Relaxed structures from a DFT study of the hcp Ru(0001) / 14.3 O atoms per nm² / CsCl-type RuAl(110) junction

They can include metastable forms and reference structures, such as a clean host or a free molecule. Learned potentials proposed many of the starting structures, and made any amorphous part.

One of the parted halves (11 Al, 14 O and 87 Ru atoms), relaxed in r2SCAN with the first 30 atoms held:
112
Lattice="7.231 0 0 2.4955 13.5281 0 0 0 35" pbc="T T F"
Ru 4.129 0.6 6.5
Ru 6.705 1.501 6.5
Ru 2.051 2.403 6.5
Ru 4.628 3.305 6.5
Ru 7.204 4.207 6.5
Ru 2.55 5.109 6.5
Ru 5.127 6.011 6.5
Ru 7.704 6.913 6.5
Ru 3.049 7.815 6.5
Ru 5.626 8.716 6.5
Ru 8.203 9.618 6.5
Ru 3.548 10.52 6.5
Ru 6.125 11.422 6.5
Ru 8.702 12.324 6.5
Ru 4.048 13.226 6.5
Ru 7.23 0.002 8.614
Ru 2.576 0.903 8.614
Ru 5.153 1.805 8.614
Ru 7.73 2.707 8.614
Ru 3.075 3.609 8.614
Ru 5.652 4.511 8.614
Ru 8.229 5.413 8.614
Ru 3.574 6.315 8.614
Ru 6.151 7.217 8.614
Ru 8.728 8.118 8.614
Ru 4.073 9.02 8.614
Ru 6.65 9.922 8.614
Ru 9.227 10.824 8.614
Ru 4.573 11.726 8.614
Ru 7.149 12.628 8.614
Ru 4.122 0.6 10.745
Ru 2.047 2.394 10.749
Ru 4.629 3.294 10.736
Ru 7.203 4.189 10.728
Ru 2.552 5.094 10.713
Ru 5.129 6.002 10.704
Ru 7.705 6.905 10.697
Ru 3.054 7.815 10.704
Ru 5.626 8.722 10.713
Ru 8.206 9.627 10.723
Ru 3.556 10.531 10.728
Ru 6.125 11.436 10.743
Ru 8.698 12.339 10.745
Ru 6.706 1.497 10.754
Ru 4.042 13.242 10.753
Ru 5.65 4.506 12.839
Ru 1.003 5.403 12.822
Ru 3.581 6.316 12.803
Ru 6.163 7.205 12.799
Ru 1.503 8.092 12.786
Ru 4.063 9.014 12.826
Ru 6.653 9.918 12.838
Ru 9.229 10.838 12.838
Ru 2.57 0.899 12.925
Ru 5.14 1.805 12.898
Ru 0.507 2.696 12.919
Ru 3.082 3.607 12.858
Ru 4.562 11.742 12.866
Ru 7.156 12.636 12.887
Ru 2.496 13.521 12.911
Ru 4.118 0.583 14.949
Ru 6.654 1.474 14.943
Ru 4.681 3.311 14.945
Ru 2.562 5.18 14.916
Ru 5.143 6.032 14.922
Ru 7.718 6.915 14.908
Ru 3.049 7.828 14.924
Ru 5.611 8.678 14.872
Ru 8.283 9.559 14.853
Ru 3.541 10.491 14.858
Ru 6.091 11.424 14.854
Ru 8.68 12.264 14.928
Ru 2.062 2.379 14.999
Ru 7.183 4.212 14.97
Ru 4.023 13.189 14.967
Al 6.88 9.809 16.841
O 3.544 10.427 16.936
O 6 11.355 16.923
Ru 3.154 3.832 16.962
Ru 1.038 5.464 17.042
Ru 6.239 7.232 17.045
O 8.593 12.123 17.035
O 4.054 0.512 17.088
O 6.62 1.366 17.117
O 1.988 2.173 17.113
Ru 5.592 4.651 17.102
Ru 3.615 6.355 17.089
Ru 1.524 8.058 17.067
O 3.934 13.081 17.101
Al 7.548 2.875 17.161
Al 4.246 8.82 17.324
Al 1.982 10.629 17.904
Al 2.534 0.605 18.128
Al 7.089 12.407 18.101
Al 5.114 1.509 18.151
Al 4.518 11.467 18.179
Al 2.491 13.34 18.293
O 7.51 10.439 18.654
O 4.922 9.681 18.872
O 2.917 11.669 19.011
O 5.581 12.619 19.021
O 5.63 0.066 19.056
Ru 2.519 5.205 19.109
Ru 5.133 6.119 19.138
O 1.094 1.028 19.218
Ru 4.59 3.67 19.235
Ru 7.126 4.381 19.155
Ru 7.783 6.814 19.154
Al 6.528 8.968 19.241
O 3.493 1.907 19.313
Ru 2.958 7.671 19.26
Al 1.794 2.604 19.614

One of the parted halves (32 Al and 32 Ru atoms), relaxed in r2SCAN with the first 32 atoms held:
64
Lattice="7.231 0 0 2.4955 13.5281 0 0 0 35" pbc="T T F"
Ru 5.842 0.046 25.604
Al 1.027 0.892 25.604
Ru 3.443 1.737 25.604
Al 5.858 2.583 25.604
Ru 1.043 3.428 25.604
Al 3.459 4.274 25.604
Ru 5.874 5.119 25.604
Al 8.29 5.965 25.604
Ru 3.475 6.81 25.604
Al 5.89 7.656 25.604
Ru 8.306 8.501 25.604
Al 3.491 9.347 25.604
Ru 5.906 10.192 25.604
Al 8.322 11.038 25.604
Ru 3.507 11.883 25.604
Al 5.922 12.729 25.604
Ru 2.227 0.046 27.735
Al 4.643 0.892 27.735
Ru 7.058 1.737 27.735
Al 2.243 2.583 27.735
Ru 4.659 3.428 27.735
Al 7.074 4.274 27.735
Ru 2.259 5.119 27.735
Al 4.675 5.965 27.735
Ru 7.09 6.81 27.735
Al 2.275 7.656 27.735
Ru 4.691 8.501 27.735
Al 7.106 9.347 27.735
Ru 2.291 10.192 27.735
Al 4.707 11.038 27.735
Ru 7.122 11.883 27.735
Al 9.538 12.729 27.735
Ru 5.846 0.049 21.366
Al 1.029 0.894 21.379
Ru 3.445 1.741 21.368
Al 5.86 2.585 21.378
Ru 1.045 3.431 21.367
Al 3.46 4.277 21.379
Ru 5.875 5.122 21.366
Al 8.29 5.967 21.378
Ru 3.475 6.814 21.368
Al 5.892 7.658 21.378
Ru 8.309 8.503 21.367
Al 3.494 9.35 21.379
Ru 5.909 10.195 21.367
Al 8.325 11.041 21.379
Ru 3.51 11.886 21.367
Al 5.925 12.732 21.378
Ru 2.228 0.048 23.495
Al 4.644 0.893 23.495
Ru 7.059 1.739 23.495
Al 2.244 2.585 23.497
Ru 4.659 3.429 23.495
Al 7.075 4.275 23.495
Ru 2.26 5.121 23.495
Al 4.675 5.966 23.495
Ru 7.091 6.813 23.494
Al 2.276 7.658 23.496
Ru 4.692 8.503 23.495
Al 7.108 9.349 23.496
Ru 2.293 10.194 23.495
Al 4.708 11.039 23.496
Ru 7.124 11.885 23.495
Al 9.539 12.729 23.495
